Relaxed surfaces of PdTi11O24 (Pmmm)

Miller indices refer to the conventional cell with roughly a = 6.5 Å, b = 8.9 Å, c = 6.5 Å. A slab's termination, or an adsorbate's site, needn't be the most stable one. Unless it was free, the lattice is the bulk crystal's, which may come from another functional.

A (100) slab (48 O, 2 Pd and 22 Ti atoms), relaxed in r2SCAN+U with the first 36 atoms held:
72
Lattice="6.49 0 0 0 8.9264 0 0 0 27.0189" pbc="T T F"
O 0 1.526 9.325
O 0 4.463 9.34
O 0 7.4 9.325
Pd 0 0 10.609
O 1.99 0 10.609
O 4.5 0 10.609
Ti 3.245 1.509 10.609
Ti 0 2.983 10.609
O 1.982 2.979 10.609
O 4.508 2.979 10.609
Ti 3.245 4.463 10.609
Ti 0 5.943 10.609
O 1.982 5.947 10.609
O 4.508 5.947 10.609
Ti 3.245 7.418 10.609
O 0 1.526 11.893
O 0 4.463 11.879
O 0 7.4 11.893
O 3.245 1.49 12.597
O 3.245 4.463 12.592
O 3.245 7.436 12.597
O 1.264 0 13.864
Ti 3.245 0 13.864
O 5.226 0 13.864
Ti 0 1.479 13.864
O 1.265 2.978 13.864
Ti 3.245 2.975 13.864
O 5.225 2.978 13.864
Ti 0 4.463 13.864
O 1.265 5.949 13.864
O 5.225 5.949 13.864
Ti 3.245 5.952 13.864
Ti 0 7.447 13.864
O 3.245 1.49 15.131
O 3.245 4.463 15.135
O 3.245 7.436 15.131
O 3.245 1.478 6.17
O 3.248 4.457 6.169
O 3.248 7.435 6.17
O 1.205 2.977 7.209
Ti 3.247 2.96 7.235
O 5.286 2.971 7.209
O 1.202 5.946 7.203
Ti 3.241 5.937 7.235
O 5.282 5.941 7.218
O 1.205 8.923 7.22
Ti 3.247 8.912 7.242
O 5.285 8.921 7.22
Ti 0.004 1.483 7.492
Ti 6.486 4.461 7.499
Ti 6.486 7.439 7.492
O 3.246 1.498 8.69
O 3.247 4.464 8.695
O 3.246 7.43 8.691
O 0.005 1.556 15.784
O 6.489 4.463 15.773
O 6.486 7.369 15.786
Ti 3.257 1.518 16.97
Ti 3.248 4.464 16.964
Ti 3.232 7.41 16.969
Pd 0.001 8.926 17.101
O 4.45 2.979 17.249
O 2.03 8.925 17.231
O 4.46 8.924 17.23
Ti 0.01 2.967 17.289
O 2.05 2.976 17.26
O 2.042 5.943 17.254
O 4.441 5.95 17.257
Ti 6.481 5.954 17.288
O 0 1.505 18.35
O 6.486 4.461 18.347
O 0 7.417 18.347

A (100) slab (48 O, 2 Pd and 22 Ti atoms), relaxed in r2SCAN+U with the first 21 atoms held:
72
Lattice="6.49 0 0 0 8.9264 0 0 0 27.0189" pbc="T T F"
O 0 1.505 6.169
O 6.486 4.461 6.172
O 0 7.417 6.172
Ti 0.01 2.967 7.23
Ti 6.481 5.954 7.231
O 2.05 2.976 7.259
O 4.45 2.979 7.27
O 2.042 5.943 7.265
O 4.441 5.95 7.262
O 2.03 8.925 7.288
O 4.46 8.924 7.289
Pd 0.001 8.926 7.418
Ti 3.257 1.518 7.549
Ti 3.232 7.41 7.55
Ti 3.248 4.464 7.555
O 0.005 1.556 8.734
O 6.489 4.463 8.745
O 6.486 7.369 8.732
O 3.245 1.49 9.388
O 3.245 4.463 9.384
O 3.245 7.436 9.388
Ti 0 4.462 10.524
Ti 0.003 1.482 10.571
Ti 6.488 7.442 10.569
O 1.274 -0.001 10.686
O 1.275 2.974 10.729
O 5.217 2.97 10.73
O 1.274 5.955 10.729
O 5.216 5.952 10.731
O 5.218 8.925 10.688
Ti 3.248 2.971 10.819
Ti 3.243 5.95 10.819
Ti 3.245 8.924 10.809
O 3.246 1.486 11.963
O 3.245 4.462 11.972
O 3.244 7.439 11.963
O 0.009 1.494 12.695
O 0.006 4.462 12.719
O 0.003 7.429 12.695
Ti 0.016 2.968 13.82
Ti 6.484 5.956 13.82
O 2.004 0 13.998
O 1.975 2.977 14.01
O 4.528 2.979 14.011
O 1.972 5.945 14.014
O 4.525 5.946 14.007
Pd 0.005 8.925 13.974
O 4.497 8.924 13.993
Ti 3.264 1.512 14.193
Ti 3.251 4.462 14.197
Ti 3.238 7.411 14.193
O 0.006 1.521 15.275
O 0.004 4.461 15.27
O 0 7.403 15.275
O 3.259 1.493 16.023
O 3.254 4.462 16.02
O 3.251 7.431 16.023
Ti 0.007 4.462 17.049
Ti 0.01 1.489 17.083
Ti 0.005 7.435 17.083
O 1.225 0 17.399
O 1.227 2.971 17.401
O 5.281 2.968 17.411
O 1.225 5.955 17.404
O 5.279 5.951 17.406
O 5.281 8.923 17.406
Ti 3.255 2.97 17.512
Ti 3.251 5.95 17.511
Ti 3.252 8.923 17.505
O 3.249 1.482 18.563
O 3.251 4.462 18.561
O 3.252 7.44 18.562

A (100) slab with H2O added as an adsorbate (2 H, 49 O, 2 Pd and 22 Ti atoms), relaxed in r2SCAN+U with the first 21 atoms held:
75
Lattice="6.49 0 0 0 8.9264 0 0 0 27.0189" pbc="T T F"
O 0 1.505 6.169
O 6.486 4.461 6.172
O 0 7.417 6.172
Ti 0.01 2.967 7.23
Ti 6.481 5.954 7.231
O 2.05 2.976 7.259
O 4.45 2.979 7.27
O 2.042 5.943 7.265
O 4.441 5.95 7.262
O 2.03 8.925 7.288
O 4.46 8.924 7.289
Pd 0.001 8.926 7.418
Ti 3.257 1.518 7.549
Ti 3.232 7.41 7.55
Ti 3.248 4.464 7.555
O 0.005 1.556 8.734
O 6.489 4.463 8.745
O 6.486 7.369 8.732
O 3.245 1.49 9.388
O 3.245 4.463 9.384
O 3.245 7.436 9.388
Ti 0.001 4.46 10.527
Ti 0.006 1.484 10.573
Ti 6.487 7.444 10.572
O 1.276 0.001 10.68
O 5.217 0 10.689
O 1.277 2.972 10.72
O 5.216 2.968 10.728
O 1.275 5.955 10.728
O 5.217 5.952 10.737
Ti 3.244 0.002 10.804
Ti 3.248 2.971 10.814
Ti 3.241 5.952 10.813
O 3.243 1.486 11.963
O 3.242 4.461 11.97
O 3.239 7.441 11.963
O 0.026 1.5 12.698
O 0.023 4.44 12.714
O 0.02 7.442 12.687
Ti 0.001 5.948 13.78
Ti 0.032 2.944 13.856
Pd 0.013 0.01 13.986
O 2.013 0.005 14.015
O 1.99 2.98 14.026
O 4.534 2.98 13.989
O 1.982 5.944 14.014
O 4.528 5.949 13.966
O 4.506 8.925 13.975
Ti 3.283 1.515 14.183
Ti 3.267 4.465 14.171
Ti 3.246 7.413 14.165
O 6.474 4.481 15.245
O 0.005 1.527 15.311
O 6.475 7.39 15.252
O 3.325 1.501 16.017
O 3.312 4.468 16.01
O 3.296 7.423 16.008
Ti 0.026 4.475 17.017
Ti 0.024 7.439 17.052
Ti 0.049 1.49 17.19
O 1.276 3.027 17.293
O 1.273 8.887 17.283
O 1.248 5.956 17.375
O 5.296 5.955 17.419
O 5.299 8.919 17.406
Ti 3.284 2.987 17.473
O 5.311 2.977 17.464
Ti 3.279 5.952 17.488
Ti 3.289 8.911 17.459
O 3.26 7.449 18.543
O 3.156 1.482 18.556
O 3.255 4.458 18.55
H 1.482 1.419 19.346
O 0.495 1.398 19.357
H 0.205 2.161 19.867

A (100) slab with H2O added as an adsorbate (2 H, 49 O, 2 Pd and 22 Ti atoms), relaxed in r2SCAN+U with the first 21 atoms held:
75
Lattice="6.49 0 0 0 8.9264 0 0 0 27.0189" pbc="T T F"
O 3.245 1.478 6.17
O 3.248 4.457 6.169
O 3.248 7.435 6.17
O 1.205 2.977 7.209
Ti 3.247 2.96 7.235
O 5.286 2.971 7.209
O 1.202 5.946 7.203
Ti 3.241 5.937 7.235
O 5.282 5.941 7.218
O 1.205 8.923 7.22
Ti 3.247 8.912 7.242
O 5.285 8.921 7.22
Ti 0.004 1.483 7.492
Ti 6.486 4.461 7.499
Ti 6.486 7.439 7.492
O 3.246 1.498 8.69
O 3.247 4.464 8.695
O 3.246 7.43 8.691
O 0 1.526 9.325
O 0 4.463 9.34
O 0 7.4 9.325
Ti 3.26 1.516 10.518
Ti 3.245 4.464 10.513
Ti 3.229 7.411 10.518
Pd 0.001 0 10.656
O 1.996 0.003 10.673
O 1.972 2.98 10.665
O 4.522 2.982 10.668
O 1.969 5.945 10.661
O 4.519 5.949 10.671
O 4.494 8.925 10.681
Ti 0.013 2.98 10.794
Ti 6.477 5.948 10.794
O 0.007 1.501 11.95
O 0.005 4.464 11.915
O 0.004 7.426 11.95
O 3.232 1.503 12.667
O 3.233 4.466 12.674
O 3.23 7.422 12.669
Ti 3.245 0 13.77
Ti 3.238 2.996 13.838
Ti 3.234 5.933 13.845
O 5.212 2.973 13.936
O 5.21 5.953 13.941
O 5.21 8.924 13.946
O 1.269 0.004 13.985
O 1.266 2.974 13.966
O 1.265 5.954 13.969
Ti 6.485 1.486 14.092
Ti 6.479 7.442 14.095
Ti 6.474 4.463 14.206
O 3.269 1.483 15.194
O 3.249 4.458 15.242
O 3.257 7.448 15.201
O 6.438 1.55 15.961
O 6.436 4.461 15.983
O 6.444 7.384 15.96
Ti 3.242 1.514 16.982
Ti 3.226 7.412 16.992
Ti 3.21 4.468 17.114
O 1.987 2.93 17.246
O 1.986 5.983 17.246
O 2.021 0.004 17.334
Pd 6.473 0.003 17.273
O 4.447 0 17.37
O 4.441 2.98 17.401
O 4.447 5.953 17.356
Ti 6.474 2.939 17.501
Ti 6.454 5.987 17.499
O 0.002 7.433 18.544
O 0.007 1.495 18.553
O 0.103 4.465 18.563
O 2.823 4.529 19.309
H 1.844 4.505 19.359
H 3.154 3.782 19.819

A (100) slab with H2O added as an adsorbate (2 H, 49 O, 2 Pd and 22 Ti atoms), relaxed in r2SCAN+U with the first 21 atoms held:
75
Lattice="6.49 0 0 0 8.9264 0 0 0 27.0189" pbc="T T F"
O 0 1.505 6.169
O 6.486 4.461 6.172
O 0 7.417 6.172
Ti 0.01 2.967 7.23
Ti 6.481 5.954 7.231
O 2.05 2.976 7.259
O 4.45 2.979 7.27
O 2.042 5.943 7.265
O 4.441 5.95 7.262
O 2.03 8.925 7.288
O 4.46 8.924 7.289
Pd 0.001 8.926 7.418
Ti 3.257 1.518 7.549
Ti 3.232 7.41 7.55
Ti 3.248 4.464 7.555
O 0.005 1.556 8.734
O 6.489 4.463 8.745
O 6.486 7.369 8.732
O 3.245 1.49 9.388
O 3.245 4.463 9.384
O 3.245 7.436 9.388
Ti 0 4.463 10.524
Ti 0.005 1.485 10.577
Ti 6.488 7.441 10.575
O 1.274 0 10.684
O 1.275 2.976 10.724
O 5.215 2.972 10.729
O 1.275 5.954 10.722
O 5.214 5.951 10.729
O 5.216 8.925 10.693
Ti 3.245 0 10.804
Ti 3.248 2.975 10.814
Ti 3.241 5.952 10.814
O 3.241 1.488 11.962
O 3.241 4.463 11.971
O 3.238 7.438 11.962
O 0.021 1.511 12.687
O 0.016 4.466 12.723
O 0.017 7.413 12.688
Ti 0.025 2.986 13.84
Ti 0 5.943 13.846
Pd 0.005 -0.001 13.947
O 2.006 0.003 13.997
O 1.985 2.977 14.02
O 4.53 2.98 13.987
O 1.981 5.945 14.025
O 4.527 5.949 13.991
O 4.499 8.924 13.957
Ti 3.274 1.513 14.167
Ti 3.262 4.463 14.183
Ti 3.242 7.414 14.168
O 6.473 1.513 15.249
O 6.489 4.457 15.297
O 6.475 7.417 15.255
O 3.305 1.487 16.011
O 3.306 4.458 16.011
O 3.285 7.444 16.01
Ti 0.019 1.485 17.05
Ti 0.034 4.469 17.133
Ti 0.015 7.439 17.06
O 1.266 2.921 17.298
O 1.264 5.999 17.297
O 1.239 0.006 17.374
O 5.286 5.962 17.399
O 5.29 8.924 17.417
Ti 3.27 -0.001 17.484
Ti 3.274 2.959 17.472
O 5.299 2.962 17.453
Ti 3.276 5.966 17.471
O 3.253 7.436 18.546
O 3.247 1.49 18.551
O 3.152 4.464 18.555
O 0.443 4.55 19.349
H 1.423 4.502 19.372
H 0.114 3.812 19.871

A (100) slab with H2O added as an adsorbate (2 H, 49 O, 2 Pd and 22 Ti atoms), relaxed in r2SCAN+U with the first 21 atoms held:
75
Lattice="6.49 0 0 0 8.9264 0 0 0 27.0189" pbc="T T F"
O 3.245 1.478 6.17
O 3.248 4.457 6.169
O 3.248 7.435 6.17
O 1.205 2.977 7.209
Ti 3.247 2.96 7.235
O 5.286 2.971 7.209
O 1.202 5.946 7.203
Ti 3.241 5.937 7.235
O 5.282 5.941 7.218
O 1.205 8.923 7.22
Ti 3.247 8.912 7.242
O 5.285 8.921 7.22
Ti 0.004 1.483 7.492
Ti 6.486 4.461 7.499
Ti 6.486 7.439 7.492
O 3.246 1.498 8.69
O 3.247 4.464 8.695
O 3.246 7.43 8.691
O 0 1.526 9.325
O 0 4.463 9.34
O 0 7.4 9.325
Ti 3.263 1.51 10.522
Ti 3.245 4.457 10.524
Ti 3.228 7.42 10.528
Pd 0.001 0.001 10.65
O 1.993 0.005 10.659
O 4.498 0.001 10.665
O 1.966 2.974 10.657
O 4.527 2.977 10.659
O 1.963 5.947 10.659
O 4.525 5.949 10.668
Ti 0.014 2.968 10.785
Ti 6.477 5.944 10.768
O 0.006 1.497 11.945
O 0.004 4.463 11.916
O 0.003 7.426 11.943
O 3.235 4.448 12.639
O 3.232 7.456 12.649
O 3.236 1.484 12.667
Ti 3.236 5.955 13.701
Ti 3.24 0.068 13.908
Ti 3.235 2.912 13.887
O 1.258 2.988 13.942
O 5.224 2.98 13.913
O 1.26 5.949 13.936
O 5.223 5.95 13.901
Ti 6.482 7.447 14.027
O 1.258 8.92 13.979
O 5.222 8.919 13.952
Ti 6.481 1.484 14.084
Ti 6.475 4.467 14.09
O 3.249 1.5 15.195
O 3.271 4.48 15.183
O 3.257 7.404 15.177
O 6.451 1.549 15.943
O 6.439 4.454 15.951
O 6.443 7.375 15.952
Ti 3.232 4.471 16.956
Ti 3.239 7.411 16.956
O 1.97 3.037 17.243
O 1.991 8.886 17.235
Pd 6.479 8.911 17.224
Ti 6.485 3.115 17.33
O 2.008 5.941 17.296
O 4.462 8.9 17.297
Ti 3.225 1.512 17.418
O 4.465 2.994 17.386
O 4.451 5.949 17.353
Ti 6.47 6.03 17.48
O 0.004 4.472 18.499
O 0.013 7.462 18.539
O 0.042 1.479 18.566
H 0.859 1.357 19.086
O 2.95 1.435 19.241
H 3.453 2.003 19.832

A (100) slab with NH3 added as an adsorbate (3 H, 1 N, 48 O, 2 Pd and 22 Ti atoms), relaxed in r2SCAN+U with the first 21 atoms held:
76
Lattice="6.49 0 0 0 8.9264 0 0 0 27.0189" pbc="T T F"
O 3.245 1.478 6.17
O 3.248 4.457 6.169
O 3.248 7.435 6.17
O 1.205 2.977 7.209
Ti 3.247 2.96 7.235
O 5.286 2.971 7.209
O 1.202 5.946 7.203
Ti 3.241 5.937 7.235
O 5.282 5.941 7.218
O 1.205 8.923 7.22
Ti 3.247 8.912 7.242
O 5.285 8.921 7.22
Ti 0.004 1.483 7.492
Ti 6.486 4.461 7.499
Ti 6.486 7.439 7.492
O 3.246 1.498 8.69
O 3.247 4.464 8.695
O 3.246 7.43 8.691
O 0 1.526 9.325
O 0 4.463 9.34
O 0 7.4 9.325
Ti 3.261 1.516 10.518
Ti 3.246 4.464 10.513
Ti 3.229 7.411 10.518
Pd 0.001 0 10.657
O 1.997 0.002 10.676
O 4.494 -0.001 10.679
O 1.972 2.98 10.666
O 4.523 2.982 10.665
O 1.969 5.945 10.663
O 4.52 5.948 10.669
Ti 0.014 2.979 10.794
Ti 6.478 5.947 10.795
O 0.003 4.464 11.916
O 0.005 1.502 11.951
O 0.001 7.426 11.951
O 3.242 1.507 12.667
O 3.242 4.464 12.672
O 3.241 7.422 12.666
Ti 3.245 0.001 13.756
Ti 3.25 3.002 13.847
Ti 3.237 5.927 13.846
O 1.275 0.001 13.97
O 5.215 0 13.96
O 1.271 2.975 13.959
O 5.218 2.972 13.953
O 1.271 5.956 13.959
O 5.219 5.954 13.951
Ti 0.006 1.486 14.096
Ti 6.483 7.444 14.095
Ti 6.488 4.465 14.208
O 3.252 1.481 15.195
O 3.248 4.465 15.238
O 3.25 7.447 15.194
O 6.486 1.543 15.966
O 6.48 4.464 15.985
O 6.476 7.383 15.967
Ti 3.251 1.513 16.979
Ti 3.235 7.416 16.978
Ti 3.245 4.464 17.139
Pd 6.486 0.001 17.282
O 2.016 2.947 17.316
O 4.47 2.96 17.336
O 2.011 5.979 17.31
O 4.464 5.974 17.344
O 2.03 0.001 17.353
O 4.455 0.001 17.364
Ti 0.006 2.944 17.505
Ti 6.482 5.987 17.507
O 0.002 1.498 18.56
O 0.024 4.465 18.562
O 6.489 7.433 18.562
N 3.117 4.468 19.394
H 2.128 4.471 19.638
H 3.555 3.655 19.811
H 3.554 5.287 19.8

A (100) slab with NH3 added as an adsorbate (3 H, 1 N, 48 O, 2 Pd and 22 Ti atoms), relaxed in r2SCAN+U with the first 21 atoms held:
76
Lattice="6.49 0 0 0 8.9264 0 0 0 27.0189" pbc="T T F"
O 0 1.505 6.169
O 6.486 4.461 6.172
O 0 7.417 6.172
Ti 0.01 2.967 7.23
Ti 6.481 5.954 7.231
O 2.05 2.976 7.259
O 4.45 2.979 7.27
O 2.042 5.943 7.265
O 4.441 5.95 7.262
O 2.03 8.925 7.288
O 4.46 8.924 7.289
Pd 0.001 8.926 7.418
Ti 3.257 1.518 7.549
Ti 3.232 7.41 7.55
Ti 3.248 4.464 7.555
O 0.005 1.556 8.734
O 6.489 4.463 8.745
O 6.486 7.369 8.732
O 3.245 1.49 9.388
O 3.245 4.463 9.384
O 3.245 7.436 9.388
Ti 0 4.463 10.523
Ti 0.005 1.485 10.577
Ti 6.488 7.441 10.575
O 1.274 0 10.687
O 1.275 2.975 10.725
O 5.214 2.972 10.727
O 1.274 5.954 10.723
O 5.213 5.95 10.728
O 5.216 8.925 10.691
Ti 3.249 2.974 10.813
Ti 3.243 5.951 10.813
Ti 3.246 8.925 10.803
O 3.243 1.488 11.964
O 3.241 4.463 11.973
O 3.24 7.438 11.964
O 0.008 1.513 12.687
O 0.007 4.463 12.719
O 0.004 7.413 12.687
Ti 0.014 2.991 13.845
Ti 6.478 5.935 13.845
Pd 0.001 0 13.941
O 2 0.001 13.984
O 1.976 2.978 14.012
O 4.521 2.981 14.002
O 1.974 5.947 14.015
O 4.518 5.948 14
O 4.494 8.925 13.968
Ti 3.263 1.513 14.166
Ti 3.247 4.463 14.18
Ti 3.232 7.414 14.166
O 6.484 1.51 15.248
O 6.482 7.416 15.248
O 6.488 4.463 15.292
O 3.264 1.484 16.011
O 3.261 4.463 16.013
O 3.257 7.442 16.011
Ti 0.005 1.483 17.046
Ti 0.004 7.442 17.046
Ti 0 4.463 17.151
O 1.223 0.002 17.391
O 1.238 2.933 17.352
O 5.269 2.944 17.397
O 1.238 5.996 17.356
O 5.269 5.978 17.392
O 5.276 8.924 17.408
Ti 3.254 -0.001 17.484
Ti 3.249 2.963 17.472
Ti 3.247 5.962 17.472
O 3.243 1.489 18.554
O 3.215 4.463 18.554
O 3.246 7.437 18.554
N 0.175 4.464 19.423
H 1.173 4.471 19.628
H 6.237 5.278 19.849
H 6.249 3.646 19.851

A (100) slab with NH3 added as an adsorbate (3 H, 1 N, 48 O, 2 Pd and 22 Ti atoms), relaxed in r2SCAN+U with the first 21 atoms held:
76
Lattice="6.49 0 0 0 8.9264 0 0 0 27.0189" pbc="T T F"
O 3.245 1.478 6.17
O 3.248 4.457 6.169
O 3.248 7.435 6.17
O 1.205 2.977 7.209
Ti 3.247 2.96 7.235
O 5.286 2.971 7.209
O 1.202 5.946 7.203
Ti 3.241 5.937 7.235
O 5.282 5.941 7.218
O 1.205 8.923 7.22
Ti 3.247 8.912 7.242
O 5.285 8.921 7.22
Ti 0.004 1.483 7.492
Ti 6.486 4.461 7.499
Ti 6.486 7.439 7.492
O 3.246 1.498 8.69
O 3.247 4.464 8.695
O 3.246 7.43 8.691
O 0 1.526 9.325
O 0 4.463 9.34
O 0 7.4 9.325
Ti 3.261 1.512 10.516
Ti 3.246 4.46 10.515
Ti 3.23 7.417 10.518
Pd 0 0.001 10.655
O 1.995 0.004 10.671
O 4.496 0 10.67
O 1.971 2.975 10.668
O 4.522 2.977 10.663
O 1.969 5.947 10.671
O 4.519 5.95 10.673
Ti 0.013 2.976 10.794
Ti 6.478 5.948 10.793
O 6.489 4.461 11.914
O 0.001 1.499 11.953
O 6.488 7.428 11.95
O 3.25 1.486 12.681
O 3.25 4.445 12.656
O 3.248 7.459 12.666
Ti 3.245 5.951 13.748
Ti 3.249 2.949 13.845
Ti 3.25 0.026 13.855
O 1.274 2.975 13.949
O 1.274 5.953 13.929
O 5.219 5.952 13.941
O 1.275 0 13.979
O 5.222 2.973 13.956
O 5.22 8.923 13.989
Ti 0.006 1.485 14.1
Ti 0.003 7.438 14.089
Ti 0.002 4.464 14.192
O 3.247 1.497 15.237
O 3.24 4.48 15.191
O 3.236 7.414 15.194
O 0.017 1.551 15.965
O 0.014 4.468 15.978
O 0.015 7.364 15.965
Ti 3.25 4.478 16.974
Ti 3.237 7.408 16.977
Ti 3.263 1.531 17.141
O 4.483 3.019 17.306
O 4.464 5.947 17.345
Pd 0.005 8.917 17.263
O 2.028 8.905 17.338
O 4.476 8.888 17.299
O 2.031 3.003 17.351
O 2.03 5.942 17.357
Ti 0.015 2.965 17.494
Ti 6.488 5.976 17.515
O 6.465 1.492 18.55
O 6.488 4.458 18.554
O 6.486 7.44 18.556
N 3.444 1.468 19.38
H 4.438 1.339 19.567
H 2.923 0.693 19.775
H 3.13 2.313 19.842

A (100) slab with NH3 added as an adsorbate (3 H, 1 N, 48 O, 2 Pd and 22 Ti atoms), relaxed in r2SCAN+U with the first 21 atoms held:
76
Lattice="6.49 0 0 0 8.9264 0 0 0 27.0189" pbc="T T F"
O 0 1.505 6.169
O 6.486 4.461 6.172
O 0 7.417 6.172
Ti 0.01 2.967 7.23
Ti 6.481 5.954 7.231
O 2.05 2.976 7.259
O 4.45 2.979 7.27
O 2.042 5.943 7.265
O 4.441 5.95 7.262
O 2.03 8.925 7.288
O 4.46 8.924 7.289
Pd 0.001 8.926 7.418
Ti 3.257 1.518 7.549
Ti 3.232 7.41 7.55
Ti 3.248 4.464 7.555
O 0.005 1.556 8.734
O 6.489 4.463 8.745
O 6.486 7.369 8.732
O 3.245 1.49 9.388
O 3.245 4.463 9.384
O 3.245 7.436 9.388
Ti 6.488 4.459 10.527
Ti 0.003 1.484 10.572
Ti 6.485 7.444 10.572
O 1.274 0.001 10.682
O 5.215 0 10.687
O 1.275 2.971 10.722
O 5.214 2.968 10.725
O 1.274 5.955 10.731
O 5.215 5.951 10.736
Ti 3.242 0.001 10.805
Ti 3.246 2.972 10.815
Ti 3.239 5.953 10.815
O 3.243 1.487 11.964
O 3.241 4.461 11.972
O 3.24 7.442 11.964
O 0.011 1.503 12.695
O 0.009 4.437 12.715
O 0.005 7.441 12.684
Ti 6.481 5.945 13.772
Ti 0.018 2.936 13.864
Pd 0.003 0.012 13.982
O 2.003 0.005 14.005
O 4.495 0.002 13.987
O 1.979 2.979 14.019
O 4.522 2.981 14.006
O 1.973 5.947 14.003
O 4.52 5.948 13.981
Ti 3.266 1.515 14.183
Ti 3.251 4.466 14.176
Ti 3.235 7.413 14.171
O 6.484 4.484 15.247
O 6.478 7.394 15.246
O 0.001 1.524 15.31
O 3.275 1.496 16.023
O 3.266 4.472 16.014
O 3.264 7.427 16.015
Ti 0.009 4.48 17.016
Ti 0.008 7.441 17.04
Ti 0.011 1.5 17.211
O 1.243 8.894 17.346
O 1.243 3.015 17.354
O 5.276 2.999 17.411
O 1.229 5.962 17.394
O 5.279 5.957 17.412
O 5.276 8.906 17.405
Ti 3.257 2.988 17.478
Ti 3.257 5.958 17.496
Ti 3.256 8.922 17.47
O 3.212 1.488 18.562
O 3.248 4.463 18.559
O 3.247 7.451 18.559
N 0.225 1.485 19.449
H 1.229 1.489 19.623
H 6.307 0.668 19.888
H 6.303 2.303 19.884

A (100) slab (48 O, 2 Pd and 22 Ti atoms), relaxed in r2SCAN+U with the first 21 atoms held:
72
Lattice="6.49 0 0 0 8.9264 0 0 0 27.0189" pbc="T T F"
O 3.245 1.478 6.17
O 3.248 4.457 6.169
O 3.248 7.435 6.17
O 1.205 2.977 7.209
Ti 3.247 2.96 7.235
O 5.286 2.971 7.209
O 1.202 5.946 7.203
Ti 3.241 5.937 7.235
O 5.282 5.941 7.218
O 1.205 8.923 7.22
Ti 3.247 8.912 7.242
O 5.285 8.921 7.22
Ti 0.004 1.483 7.492
Ti 6.486 4.461 7.499
Ti 6.486 7.439 7.492
O 3.246 1.498 8.69
O 3.247 4.464 8.695
O 3.246 7.43 8.691
O 0 1.526 9.325
O 0 4.463 9.34
O 0 7.4 9.325
Ti 3.261 1.513 10.514
Ti 3.246 4.463 10.511
Ti 3.23 7.414 10.514
Pd 0 0 10.657
O 1.996 0.002 10.676
O 1.973 2.977 10.672
O 4.52 2.98 10.669
O 1.971 5.947 10.669
O 4.518 5.95 10.673
O 4.495 8.925 10.676
Ti 0.013 2.977 10.798
Ti 6.478 5.95 10.8
O 0 4.463 11.916
O 0.002 1.5 11.952
O 6.488 7.427 11.953
O 3.246 1.486 12.678
O 3.245 4.463 12.668
O 3.244 7.442 12.679
Ti 3.246 0 13.819
Ti 3.248 2.975 13.809
Ti 3.242 5.951 13.81
O 1.277 0.001 13.986
O 5.213 0 13.988
O 1.275 2.976 13.955
O 5.214 2.973 13.956
O 1.275 5.955 13.953
O 5.214 5.952 13.956
Ti 0.003 1.487 14.116
Ti 6.488 7.44 14.116
Ti 0 4.463 14.214
O 3.245 1.498 15.222
O 3.244 4.465 15.217
O 3.241 7.429 15.223
O 0.005 1.554 15.971
O 0.001 4.464 15.988
O 6.486 7.374 15.97
Ti 3.253 1.52 17.019
Ti 3.244 4.464 17.015
Ti 3.234 7.408 17.021
Pd 6.489 -0.001 17.284
O 2.031 0 17.36
O 4.457 -0.001 17.357
O 2.032 2.98 17.362
O 4.464 2.982 17.351
O 2.025 5.942 17.356
O 4.457 5.946 17.361
Ti 0.007 2.95 17.538
Ti 6.482 5.972 17.537
O 0 1.483 18.559
O 6.488 4.46 18.566
O 6.487 7.442 18.556
